Relaxed structures from a DFT study of an adlayer of MeCp on Rh(211)

They can include metastable forms and reference structures, such as a clean host or a free molecule. Learned potentials proposed many of the starting structures, and made any amorphous part.

A slab (C6H7Rh72), relaxed in rev-vdW-DF2 with the first 36 atoms held:
85
Lattice="10.4379 0 0 -2.0876 10.227 0 0 0 27.5" pbc="T T F"
Rh 9.394 0.852 6
Rh 7.307 2.557 6
Rh 5.219 4.261 6
Rh 3.131 5.966 6
Rh 1.044 7.67 6
Rh -1.044 9.375 6
Rh 3.479 0 6.778
Rh 1.392 1.704 6.778
Rh -0.696 3.409 6.778
Rh 7.654 5.114 6.778
Rh 5.567 6.818 6.778
Rh 3.479 8.523 6.778
Rh 5.915 0.852 7.556
Rh 3.827 2.557 7.556
Rh 1.74 4.261 7.556
Rh -0.348 5.966 7.556
Rh 8.002 7.67 7.556
Rh 5.915 9.375 7.556
Rh 0 0 8.334
Rh 8.35 1.704 8.334
Rh 6.263 3.409 8.334
Rh 4.175 5.114 8.334
Rh 2.088 6.818 8.334
Rh 0 8.523 8.334
Rh 2.436 0.852 9.112
Rh 0.348 2.557 9.112
Rh 8.698 4.261 9.112
Rh 6.611 5.966 9.112
Rh 4.523 7.67 9.112
Rh 2.436 9.375 9.112
Rh 6.959 0 9.89
Rh 4.871 1.704 9.89
Rh 2.783 3.409 9.89
Rh 0.696 5.114 9.89
Rh -1.392 6.818 9.89
Rh 6.959 8.523 9.89
Rh 9.383 0.838 10.662
Rh 7.296 2.547 10.659
Rh 5.212 4.253 10.658
Rh 3.124 5.954 10.659
Rh 1.032 7.656 10.662
Rh -1.054 9.363 10.664
Rh 1.379 1.69 11.387
Rh 9.716 3.393 11.399
Rh 7.626 5.102 11.424
Rh 5.561 6.787 11.424
Rh 3.469 8.494 11.399
Rh 1.38 10.212 11.387
Rh 5.92 0.845 12.176
Rh 3.829 2.558 12.176
Rh 1.732 4.265 12.177
Rh -0.364 5.978 12.192
Rh 8.001 7.668 12.188
Rh 5.93 9.361 12.192
Rh 0.009 -0.001 13.04
Rh 8.354 1.691 13.04
Rh 6.258 3.405 13.035
Rh 4.172 5.108 13.035
Rh 2.074 6.818 13.039
Rh -0.002 8.532 13.04
Rh 2.429 0.844 13.691
Rh 0.347 2.537 13.694
Rh 8.71 4.222 13.684
Rh 4.481 7.674 13.683
Rh 2.417 9.37 13.694
Rh 6.579 5.926 13.844
Rh 4.831 1.663 14.414
Rh 2.751 3.361 14.415
Rh 0.688 5.05 14.407
Rh 4.81 10.206 14.407
Rh 9.022 6.753 14.463
Rh 6.898 8.484 14.462
C 6.655 6.015 16.024
H 6.112 3.928 16.28
H 4.728 5.044 16.276
C 8.124 5.96 16.266
C 6.295 7.44 16.263
C 5.775 4.927 16.598
H 8.611 5.032 16.575
C 8.616 7.276 16.553
H 5.286 7.725 16.568
C 7.48 8.196 16.553
H -0.865 7.51 17.02
H 7.508 9.18 17.022
H 5.805 4.968 17.703

A slab (C6H7Rh72), relaxed in rev-vdW-DF2 with the first 36 atoms held:
85
Lattice="10.4379 0 0 -2.0876 10.227 0 0 0 27.5" pbc="T T F"
Rh 9.394 0.852 6
Rh 7.307 2.557 6
Rh 5.219 4.261 6
Rh 3.131 5.966 6
Rh 1.044 7.67 6
Rh -1.044 9.375 6
Rh 3.479 0 6.778
Rh 1.392 1.704 6.778
Rh -0.696 3.409 6.778
Rh 7.654 5.114 6.778
Rh 5.567 6.818 6.778
Rh 3.479 8.523 6.778
Rh 5.915 0.852 7.556
Rh 3.827 2.557 7.556
Rh 1.74 4.261 7.556
Rh -0.348 5.966 7.556
Rh 8.002 7.67 7.556
Rh 5.915 9.375 7.556
Rh 0 0 8.334
Rh 8.35 1.704 8.334
Rh 6.263 3.409 8.334
Rh 4.175 5.114 8.334
Rh 2.088 6.818 8.334
Rh 0 8.523 8.334
Rh 2.436 0.852 9.112
Rh 0.348 2.557 9.112
Rh 8.698 4.261 9.112
Rh 6.611 5.966 9.112
Rh 4.523 7.67 9.112
Rh 2.436 9.375 9.112
Rh 6.959 0 9.89
Rh 4.871 1.704 9.89
Rh 2.783 3.409 9.89
Rh 0.696 5.114 9.89
Rh -1.392 6.818 9.89
Rh 6.959 8.523 9.89
Rh 9.383 0.842 10.661
Rh 7.299 2.548 10.659
Rh 5.212 4.248 10.661
Rh 3.12 5.951 10.661
Rh 1.034 7.658 10.663
Rh -1.055 9.36 10.662
Rh 1.366 1.687 11.399
Rh 9.714 3.396 11.422
Rh 7.648 5.083 11.422
Rh 5.556 6.789 11.398
Rh 3.467 8.506 11.387
Rh 1.379 10.211 11.387
Rh 5.916 0.853 12.177
Rh 3.819 2.559 12.176
Rh 1.724 4.273 12.192
Rh -0.35 5.965 12.185
Rh 8.017 7.655 12.194
Rh 5.92 9.367 12.177
Rh 8.345 1.7 13.041
Rh 6.26 3.403 13.043
Rh 4.16 5.113 13.039
Rh 2.086 6.827 13.037
Rh 0.01 8.521 13.041
Rh -2.084 10.212 13.039
Rh 2.436 0.831 13.694
Rh 0.362 2.514 13.682
Rh 6.567 5.97 13.683
Rh 4.505 7.666 13.694
Rh 2.429 9.365 13.691
Rh 8.67 4.222 13.832
Rh 4.84 1.654 14.415
Rh 2.776 3.344 14.406
Rh 6.898 8.501 14.408
Rh 4.829 10.185 14.416
Rh 0.668 5.05 14.458
Rh 8.989 6.783 14.462
C 8.786 4.332 15.997
H 8.122 3.509 16.282
C -0.199 4.261 16.277
C 8.405 5.737 16.271
C -0.846 6.493 16.549
H 0.294 3.335 16.581
C 0.303 5.577 16.57
H 7.396 6.022 16.571
H 2.012 6.855 16.869
H -0.817 7.476 17.023
H 2.341 5.126 17.128
C 1.589 5.917 17.262
H 1.417 6.053 18.345

A slab (C6H7Rh72), relaxed in rev-vdW-DF2 with the first 36 atoms held:
85
Lattice="10.4379 0 0 -2.0876 10.227 0 0 0 27.5" pbc="T T F"
Rh 9.394 0.852 6
Rh 7.307 2.557 6
Rh 5.219 4.261 6
Rh 3.131 5.966 6
Rh 1.044 7.67 6
Rh -1.044 9.375 6
Rh 3.479 0 6.778
Rh 1.392 1.704 6.778
Rh -0.696 3.409 6.778
Rh 7.654 5.114 6.778
Rh 5.567 6.818 6.778
Rh 3.479 8.523 6.778
Rh 5.915 0.852 7.556
Rh 3.827 2.557 7.556
Rh 1.74 4.261 7.556
Rh -0.348 5.966 7.556
Rh 8.002 7.67 7.556
Rh 5.915 9.375 7.556
Rh 0 0 8.334
Rh 8.35 1.704 8.334
Rh 6.263 3.409 8.334
Rh 4.175 5.114 8.334
Rh 2.088 6.818 8.334
Rh 0 8.523 8.334
Rh 2.436 0.852 9.112
Rh 0.348 2.557 9.112
Rh 8.698 4.261 9.112
Rh 6.611 5.966 9.112
Rh 4.523 7.67 9.112
Rh 2.436 9.375 9.112
Rh 6.959 0 9.89
Rh 4.871 1.704 9.89
Rh 2.783 3.409 9.89
Rh 0.696 5.114 9.89
Rh -1.392 6.818 9.89
Rh 6.959 8.523 9.89
Rh 9.383 0.838 10.656
Rh 7.298 2.548 10.659
Rh 5.207 4.246 10.661
Rh 3.12 5.956 10.66
Rh 1.037 7.662 10.657
Rh -1.05 9.362 10.66
Rh 1.381 1.676 11.399
Rh 9.726 3.39 11.391
Rh 7.638 5.095 11.39
Rh 5.541 6.801 11.399
Rh 3.446 8.513 11.432
Rh 1.389 10.194 11.432
Rh 5.912 0.852 12.18
Rh 3.843 2.538 12.197
Rh 1.745 4.253 12.179
Rh -0.348 5.965 12.176
Rh 7.996 7.671 12.178
Rh 5.897 9.379 12.184
Rh 8.346 1.711 13.034
Rh 6.271 3.404 13.041
Rh 4.178 5.101 13.039
Rh 2.082 6.808 13.032
Rh -0.008 8.514 13.028
Rh 8.333 10.226 13.037
Rh 2.386 0.859 13.678
Rh 0.329 2.551 13.694
Rh 8.69 4.252 13.693
Rh 6.608 5.949 13.696
Rh 4.539 7.631 13.682
Rh 2.405 9.339 13.891
Rh 2.72 3.39 14.411
Rh 0.653 5.072 14.415
Rh 9.013 6.768 14.416
Rh 6.95 8.461 14.41
Rh 4.883 10.201 14.434
Rh 4.822 1.691 14.464
C 2.951 8.897 16.016
C 1.765 9.695 15.998
H 0.753 9.307 16.119
H 2.967 7.815 16.155
C 4.232 0.856 16.334
C 4.098 9.77 16.336
C 5.661 0.897 16.532
H 3.537 1.546 16.821
H 7.449 2.039 16.934
H 4.947 9.399 16.92
H 5.939 2.961 17.106
C 6.403 1.977 17.263
H 6.399 1.764 18.348

A slab (C6H7Rh72), relaxed in rev-vdW-DF2 with the first 36 atoms held:
85
Lattice="10.4379 0 0 -2.0876 10.227 0 0 0 27.5" pbc="T T F"
Rh 9.394 0.852 6
Rh 7.307 2.557 6
Rh 5.219 4.261 6
Rh 3.131 5.966 6
Rh 1.044 7.67 6
Rh -1.044 9.375 6
Rh 3.479 0 6.778
Rh 1.392 1.704 6.778
Rh -0.696 3.409 6.778
Rh 7.654 5.114 6.778
Rh 5.567 6.818 6.778
Rh 3.479 8.523 6.778
Rh 5.915 0.852 7.556
Rh 3.827 2.557 7.556
Rh 1.74 4.261 7.556
Rh -0.348 5.966 7.556
Rh 8.002 7.67 7.556
Rh 5.915 9.375 7.556
Rh 0 0 8.334
Rh 8.35 1.704 8.334
Rh 6.263 3.409 8.334
Rh 4.175 5.114 8.334
Rh 2.088 6.818 8.334
Rh 0 8.523 8.334
Rh 2.436 0.852 9.112
Rh 0.348 2.557 9.112
Rh 8.698 4.261 9.112
Rh 6.611 5.966 9.112
Rh 4.523 7.67 9.112
Rh 2.436 9.375 9.112
Rh 6.959 0 9.89
Rh 4.871 1.704 9.89
Rh 2.783 3.409 9.89
Rh 0.696 5.114 9.89
Rh -1.392 6.818 9.89
Rh 6.959 8.523 9.89
Rh 9.386 0.844 10.658
Rh 7.299 2.543 10.661
Rh 5.207 4.247 10.662
Rh 3.121 5.953 10.664
Rh 1.033 7.656 10.66
Rh -1.056 9.365 10.661
Rh 1.363 1.692 11.422
Rh 9.734 3.379 11.421
Rh 7.643 5.084 11.399
Rh 5.554 6.802 11.388
Rh 3.467 8.508 11.385
Rh 1.366 10.211 11.396
Rh 5.906 0.857 12.177
Rh 3.808 2.573 12.195
Rh 1.737 4.258 12.187
Rh -0.334 5.952 12.191
Rh 8.007 7.663 12.176
Rh 5.915 9.376 12.176
Rh 8.347 1.699 13.042
Rh 6.248 3.41 13.039
Rh 4.172 5.121 13.043
Rh 2.098 6.818 13.039
Rh 0.004 8.506 13.037
Rh 8.343 10.222 13.041
Rh 2.447 0.811 13.676
Rh 8.657 4.267 13.682
Rh 6.592 5.962 13.694
Rh 4.516 7.662 13.691
Rh 2.436 9.356 13.69
Rh 0.317 2.518 13.83
Rh 4.864 1.643 14.408
Rh 8.985 6.799 14.406
Rh 6.917 8.482 14.415
Rh 4.839 10.177 14.416
Rh 2.751 3.337 14.478
Rh 0.643 5.08 14.457
C 0.408 2.653 15.996
H 2.16 0.403 16.277
H -0.267 1.838 16.285
C 1.859 2.552 16.311
C 0.033 4.059 16.265
C 2.35 3.88 16.567
H 9.46 4.351 16.553
C 1.222 4.809 16.555
C 2.444 1.288 16.874
H 3.543 1.327 16.927
H 3.304 4.109 17.047
H 1.257 5.797 17.016
H 2.058 1.13 17.9

A slab (C6H7Rh72), relaxed in rev-vdW-DF2 with the first 36 atoms held:
85
Lattice="10.4379 0 0 -2.0876 10.227 0 0 0 27.5" pbc="T T F"
Rh 9.394 0.852 6
Rh 7.307 2.557 6
Rh 5.219 4.261 6
Rh 3.131 5.966 6
Rh 1.044 7.67 6
Rh -1.044 9.375 6
Rh 3.479 0 6.778
Rh 1.392 1.704 6.778
Rh -0.696 3.409 6.778
Rh 7.654 5.114 6.778
Rh 5.567 6.818 6.778
Rh 3.479 8.523 6.778
Rh 5.915 0.852 7.556
Rh 3.827 2.557 7.556
Rh 1.74 4.261 7.556
Rh -0.348 5.966 7.556
Rh 8.002 7.67 7.556
Rh 5.915 9.375 7.556
Rh 0 0 8.334
Rh 8.35 1.704 8.334
Rh 6.263 3.409 8.334
Rh 4.175 5.114 8.334
Rh 2.088 6.818 8.334
Rh 0 8.523 8.334
Rh 2.436 0.852 9.112
Rh 0.348 2.557 9.112
Rh 8.698 4.261 9.112
Rh 6.611 5.966 9.112
Rh 4.523 7.67 9.112
Rh 2.436 9.375 9.112
Rh 6.959 0 9.89
Rh 4.871 1.704 9.89
Rh 2.783 3.409 9.89
Rh 0.696 5.114 9.89
Rh -1.392 6.818 9.89
Rh 6.959 8.523 9.89
Rh 9.387 0.839 10.66
Rh 7.295 2.541 10.658
Rh 5.211 4.252 10.658
Rh 3.12 5.951 10.658
Rh 1.033 7.661 10.658
Rh -1.051 9.368 10.655
Rh 1.389 1.671 11.433
Rh 9.732 3.379 11.4
Rh 7.639 5.094 11.39
Rh 5.552 6.8 11.389
Rh 3.454 8.506 11.398
Rh 1.356 10.221 11.437
Rh 5.895 0.861 12.191
Rh 3.826 2.554 12.181
Rh 1.755 4.242 12.194
Rh -0.343 5.959 12.178
Rh 8.003 7.67 12.175
Rh 5.908 9.377 12.179
Rh 8.334 1.703 13.038
Rh 6.258 3.417 13.032
Rh 4.185 5.111 13.038
Rh 2.09 6.805 13.035
Rh -0.008 8.513 13.016
Rh 8.346 10.218 13.031
Rh 0.302 2.559 13.681
Rh 8.68 4.254 13.694
Rh 6.603 5.956 13.691
Rh 4.52 7.653 13.695
Rh 2.452 9.335 13.682
Rh 2.403 0.808 13.927
Rh 4.878 1.667 14.447
Rh 2.742 3.408 14.448
Rh 0.632 5.093 14.407
Rh 9.002 6.776 14.415
Rh 6.927 8.472 14.415
Rh 4.865 10.163 14.412
C 1.76 1.231 16.028
C 2.895 0.354 16.079
H -0.156 8.644 16.133
H 1.623 8.569 16.104
H 0.731 0.896 16.173
C 4.094 1.191 16.338
C 2.205 2.607 16.326
C 3.642 2.568 16.48
C 0.76 9.14 16.491
H 1.558 3.328 16.831
H 4.933 0.791 16.917
H 4.236 3.355 16.943
H 0.787 9.077 17.595

A slab (C12H14Rh72), relaxed in rev-vdW-DF2 with the first 36 atoms held:
98
Lattice="10.4379 0 0 -2.0876 10.227 0 0 0 27.5" pbc="T T F"
Rh 9.394 0.852 6
Rh 7.307 2.557 6
Rh 5.219 4.261 6
Rh 3.131 5.966 6
Rh 1.044 7.67 6
Rh -1.044 9.375 6
Rh 3.479 0 6.778
Rh 1.392 1.704 6.778
Rh -0.696 3.409 6.778
Rh 7.654 5.114 6.778
Rh 5.567 6.818 6.778
Rh 3.479 8.523 6.778
Rh 5.915 0.852 7.556
Rh 3.827 2.557 7.556
Rh 1.74 4.261 7.556
Rh -0.348 5.966 7.556
Rh 8.002 7.67 7.556
Rh 5.915 9.375 7.556
Rh 0 0 8.334
Rh 8.35 1.704 8.334
Rh 6.263 3.409 8.334
Rh 4.175 5.114 8.334
Rh 2.088 6.818 8.334
Rh 0 8.523 8.334
Rh 2.436 0.852 9.112
Rh 0.348 2.557 9.112
Rh 8.698 4.261 9.112
Rh 6.611 5.966 9.112
Rh 4.523 7.67 9.112
Rh 2.436 9.375 9.112
Rh 6.959 0 9.89
Rh 4.871 1.704 9.89
Rh 2.783 3.409 9.89
Rh 0.696 5.114 9.89
Rh -1.392 6.818 9.89
Rh 6.959 8.523 9.89
Rh 9.386 0.838 10.662
Rh 7.294 2.546 10.664
Rh 5.212 4.253 10.664
Rh 3.123 5.952 10.662
Rh 1.031 7.659 10.664
Rh -1.051 9.367 10.664
Rh 1.393 1.684 11.41
Rh 9.726 3.388 11.398
Rh 7.633 5.11 11.414
Rh 5.568 6.798 11.41
Rh 3.463 8.502 11.398
Rh 1.371 10.224 11.414
Rh 5.9 0.866 12.194
Rh 3.827 2.556 12.191
Rh 1.75 4.253 12.191
Rh -0.363 5.98 12.194
Rh 8.002 7.67 12.191
Rh 5.925 9.366 12.191
Rh 8.342 1.692 13.034
Rh 6.256 3.412 13.038
Rh 4.184 5.111 13.034
Rh 2.079 6.805 13.034
Rh -0.007 8.526 13.038
Rh -2.079 10.224 13.034
Rh 0.314 2.552 13.676
Rh 8.699 4.226 13.673
Rh 4.489 7.665 13.676
Rh 2.437 9.339 13.673
Rh 2.404 0.809 13.839
Rh 6.579 5.923 13.839
Rh 0.667 5.079 14.398
Rh 4.842 10.192 14.398
Rh 4.838 1.634 14.487
Rh 2.731 3.373 14.465
Rh 9.014 6.748 14.487
Rh 6.906 8.486 14.465
C 2.503 0.945 16.001
C 6.679 6.058 16.001
H 1.835 0.127 16.299
C 3.956 0.854 16.317
C 2.119 2.35 16.268
H 8.448 3.822 16.3
H 6.011 5.24 16.299
C 8.132 5.968 16.317
C 6.295 7.464 16.268
H 2.185 8.936 16.299
C 4.439 2.186 16.574
H 1.105 2.634 16.553
C 3.303 3.109 16.56
C 8.614 7.3 16.574
H 5.28 7.747 16.553
C 7.478 8.223 16.56
C 8.72 4.712 16.895
H -0.618 4.764 16.948
C 2.457 9.825 16.895
H 3.556 9.876 16.948
H 3.326 4.093 17.031
H 7.501 9.207 17.031
H 5.387 2.416 17.063
H -0.875 7.53 17.063
H 8.334 4.56 17.922
H 2.07 9.673 17.921

A slab (C12H14Rh72), relaxed in rev-vdW-DF2 with the first 36 atoms held:
98
Lattice="10.4379 0 0 -2.0876 10.227 0 0 0 27.5" pbc="T T F"
Rh 9.394 0.852 6
Rh 7.307 2.557 6
Rh 5.219 4.261 6
Rh 3.131 5.966 6
Rh 1.044 7.67 6
Rh -1.044 9.375 6
Rh 3.479 0 6.778
Rh 1.392 1.704 6.778
Rh -0.696 3.409 6.778
Rh 7.654 5.114 6.778
Rh 5.567 6.818 6.778
Rh 3.479 8.523 6.778
Rh 5.915 0.852 7.556
Rh 3.827 2.557 7.556
Rh 1.74 4.261 7.556
Rh -0.348 5.966 7.556
Rh 8.002 7.67 7.556
Rh 5.915 9.375 7.556
Rh 0 0 8.334
Rh 8.35 1.704 8.334
Rh 6.263 3.409 8.334
Rh 4.175 5.114 8.334
Rh 2.088 6.818 8.334
Rh 0 8.523 8.334
Rh 2.436 0.852 9.112
Rh 0.348 2.557 9.112
Rh 8.698 4.261 9.112
Rh 6.611 5.966 9.112
Rh 4.523 7.67 9.112
Rh 2.436 9.375 9.112
Rh 6.959 0 9.89
Rh 4.871 1.704 9.89
Rh 2.783 3.409 9.89
Rh 0.696 5.114 9.89
Rh -1.392 6.818 9.89
Rh 6.959 8.523 9.89
Rh 9.382 0.842 10.664
Rh 7.3 2.549 10.663
Rh 5.211 4.247 10.664
Rh 3.119 5.955 10.664
Rh 1.037 7.663 10.663
Rh -1.052 9.36 10.664
Rh 1.375 1.684 11.401
Rh 9.722 3.405 11.413
Rh 7.655 5.093 11.411
Rh 5.55 6.797 11.401
Rh 3.459 8.519 11.413
Rh 1.393 10.207 11.412
Rh 5.917 0.854 12.189
Rh 3.84 2.544 12.195
Rh 1.73 4.27 12.193
Rh -0.346 5.968 12.189
Rh 8.015 7.657 12.195
Rh 5.905 9.383 12.192
Rh 8.344 1.709 13.035
Rh 6.271 3.406 13.036
Rh 4.164 5.101 13.036
Rh 2.081 6.823 13.035
Rh 0.008 8.519 13.036
Rh 8.339 10.215 13.036
Rh 2.4 0.845 13.681
Rh 0.35 2.517 13.68
Rh 6.575 5.958 13.681
Rh 4.525 7.631 13.68
Rh 8.658 4.227 13.83
Rh 2.395 9.342 13.83
Rh 2.752 3.369 14.4
Rh 6.928 8.482 14.4
Rh 4.824 1.674 14.472
Rh 0.66 5.04 14.469
Rh 8.998 6.786 14.472
Rh 4.835 10.152 14.468
C 8.733 4.351 15.986
C 2.469 9.468 15.987
C 4.249 0.661 16.282
H 8.029 3.562 16.271
C -0.258 4.208 16.26
C 8.419 5.769 16.28
H 1.761 8.683 16.272
C 3.916 9.32 16.259
H 0.197 3.254 16.536
H 4.367 8.364 16.533
C 6.575 0.375 16.58
H 3.258 0.989 16.599
C 5.475 1.351 16.562
C 0.308 5.492 16.581
H 7.426 6.094 16.594
C -0.796 6.465 16.562
H 8.384 1.497 16.965
H 5.552 2.328 17.045
H 2.112 6.622 16.965
H -0.724 7.441 17.047
H 2.277 4.871 17.2
H 6.455 9.971 17.196
C 7.86 0.598 17.323
C 1.592 5.722 17.324
H 7.664 0.729 18.403
H 1.394 5.856 18.404

A slab (C12H14Rh72), relaxed in rev-vdW-DF2 with the first 36 atoms held:
98
Lattice="10.4379 0 0 -2.0876 10.227 0 0 0 27.5" pbc="T T F"
Rh 9.394 0.852 6
Rh 7.307 2.557 6
Rh 5.219 4.261 6
Rh 3.131 5.966 6
Rh 1.044 7.67 6
Rh -1.044 9.375 6
Rh 3.479 0 6.778
Rh 1.392 1.704 6.778
Rh -0.696 3.409 6.778
Rh 7.654 5.114 6.778
Rh 5.567 6.818 6.778
Rh 3.479 8.523 6.778
Rh 5.915 0.852 7.556
Rh 3.827 2.557 7.556
Rh 1.74 4.261 7.556
Rh -0.348 5.966 7.556
Rh 8.002 7.67 7.556
Rh 5.915 9.375 7.556
Rh 0 0 8.334
Rh 8.35 1.704 8.334
Rh 6.263 3.409 8.334
Rh 4.175 5.114 8.334
Rh 2.088 6.818 8.334
Rh 0 8.523 8.334
Rh 2.436 0.852 9.112
Rh 0.348 2.557 9.112
Rh 8.698 4.261 9.112
Rh 6.611 5.966 9.112
Rh 4.523 7.67 9.112
Rh 2.436 9.375 9.112
Rh 6.959 0 9.89
Rh 4.871 1.704 9.89
Rh 2.783 3.409 9.89
Rh 0.696 5.114 9.89
Rh -1.392 6.818 9.89
Rh 6.959 8.523 9.89
Rh 9.387 0.845 10.664
Rh 7.299 2.541 10.665
Rh 5.208 4.25 10.663
Rh 3.125 5.958 10.663
Rh 1.036 7.657 10.661
Rh -1.057 9.365 10.664
Rh 1.371 1.701 11.415
Rh 9.743 3.388 11.413
Rh 7.638 5.092 11.402
Rh 5.548 6.815 11.412
Rh 3.481 8.503 11.409
Rh 1.376 10.208 11.398
Rh 5.928 0.841 12.197
Rh 3.814 2.57 12.194
Rh 1.739 4.261 12.189
Rh -0.339 5.956 12.189
Rh 7.991 7.68 12.193
Rh 5.916 9.377 12.191
Rh 10.43 0.005 13.038
Rh 8.361 1.7 13.041
Rh 6.254 3.397 13.036
Rh 4.17 5.118 13.034
Rh 2.094 6.817 13.03
Rh -0.01 8.51 13.035
Rh 2.436 0.819 13.674
Rh 8.666 4.253 13.681
Rh 6.615 5.926 13.679
Rh 2.398 9.37 13.676
Rh 0.319 2.515 13.85
Rh 4.484 7.633 13.818
Rh 4.844 1.668 14.401
Rh 9.015 6.78 14.398
Rh 2.758 3.347 14.481
Rh 0.647 5.084 14.459
Rh 6.919 8.447 14.474
Rh 4.815 10.185 14.479
C 0.445 2.68 16.014
C 4.544 7.714 15.971
H 3.852 6.909 16.246
H 2.262 0.457 16.324
H -0.225 1.867 16.319
C 1.901 2.598 16.325
C 0.056 4.085 16.276
C 5.991 7.588 16.252
C 4.211 9.127 16.268
H 6.453 6.637 16.524
C 2.377 3.935 16.565
H 9.48 4.367 16.564
C 1.238 4.852 16.553
C 6.537 8.875 16.589
H 3.211 9.44 16.572
C 5.422 9.835 16.57
C 2.513 1.357 16.913
H 3.611 1.435 16.963
H 3.33 4.174 17.041
H 1.259 5.841 17.014
H 8.291 10.048 17.044
H 7.566 0.578 17.068
H 8.524 8.295 17.199
C 7.805 9.113 17.355
H 2.134 1.204 17.941
H 7.593 9.188 18.438

A slab (C12H14Rh72), relaxed in rev-vdW-DF2 with the first 36 atoms held:
98
Lattice="10.4379 0 0 -2.0876 10.227 0 0 0 27.5" pbc="T T F"
Rh 9.394 0.852 6
Rh 7.307 2.557 6
Rh 5.219 4.261 6
Rh 3.131 5.966 6
Rh 1.044 7.67 6
Rh -1.044 9.375 6
Rh 3.479 0 6.778
Rh 1.392 1.704 6.778
Rh -0.696 3.409 6.778
Rh 7.654 5.114 6.778
Rh 5.567 6.818 6.778
Rh 3.479 8.523 6.778
Rh 5.915 0.852 7.556
Rh 3.827 2.557 7.556
Rh 1.74 4.261 7.556
Rh -0.348 5.966 7.556
Rh 8.002 7.67 7.556
Rh 5.915 9.375 7.556
Rh 0 0 8.334
Rh 8.35 1.704 8.334
Rh 6.263 3.409 8.334
Rh 4.175 5.114 8.334
Rh 2.088 6.818 8.334
Rh 0 8.523 8.334
Rh 2.436 0.852 9.112
Rh 0.348 2.557 9.112
Rh 8.698 4.261 9.112
Rh 6.611 5.966 9.112
Rh 4.523 7.67 9.112
Rh 2.436 9.375 9.112
Rh 6.959 0 9.89
Rh 4.871 1.704 9.89
Rh 2.783 3.409 9.89
Rh 0.696 5.114 9.89
Rh -1.392 6.818 9.89
Rh 6.959 8.523 9.89
Rh 9.388 0.844 10.663
Rh 7.298 2.541 10.665
Rh 5.207 4.25 10.662
Rh 3.125 5.958 10.664
Rh 1.036 7.657 10.663
Rh -1.056 9.365 10.664
Rh 1.372 1.7 11.414
Rh 9.744 3.388 11.412
Rh 7.638 5.093 11.398
Rh 5.547 6.816 11.41
Rh 3.48 8.502 11.413
Rh 1.375 10.207 11.402
Rh 5.928 0.84 12.197
Rh 3.816 2.565 12.192
Rh 1.74 4.261 12.19
Rh -0.332 5.954 12.192
Rh 7.994 7.679 12.191
Rh 5.917 9.377 12.19
Rh 10.433 0.006 13.037
Rh 8.359 1.698 13.038
Rh 6.251 3.397 13.035
Rh 4.17 5.12 13.033
Rh 2.093 6.815 13.037
Rh -0.01 8.512 13.036
Rh 2.437 0.818 13.682
Rh 8.665 4.253 13.672
Rh 6.614 5.927 13.675
Rh 2.4 9.37 13.681
Rh 0.309 2.522 13.844
Rh 4.486 7.632 13.827
Rh 4.841 1.666 14.401
Rh 9.017 6.782 14.397
Rh 2.758 3.35 14.464
Rh 0.638 5.076 14.482
Rh 6.924 8.448 14.469
Rh 4.82 10.188 14.477
C 0.416 2.679 16.005
C 4.57 7.728 15.983
H -0.269 1.877 16.307
C 1.868 2.564 16.272
H 8.327 3.985 16.327
C 0.055 4.089 16.32
H 3.88 6.924 16.265
C 6.018 7.604 16.258
C 4.238 9.142 16.277
H 6.481 6.654 16.535
H 2.34 1.622 16.557
C 2.393 3.87 16.558
C 1.275 4.813 16.569
C 6.568 8.894 16.582
H 3.24 9.456 16.585
C 5.451 9.853 16.565
C 9.153 4.431 16.909
H 3.356 4.077 17.027
H 8.992 5.52 16.951
H 8.354 10.049 16.972
H 7.597 0.599 17.057
H 1.325 5.792 17.05
H 8.547 8.301 17.201
C 7.847 9.14 17.328
H 9.089 4.035 17.941
H 7.647 9.266 18.408
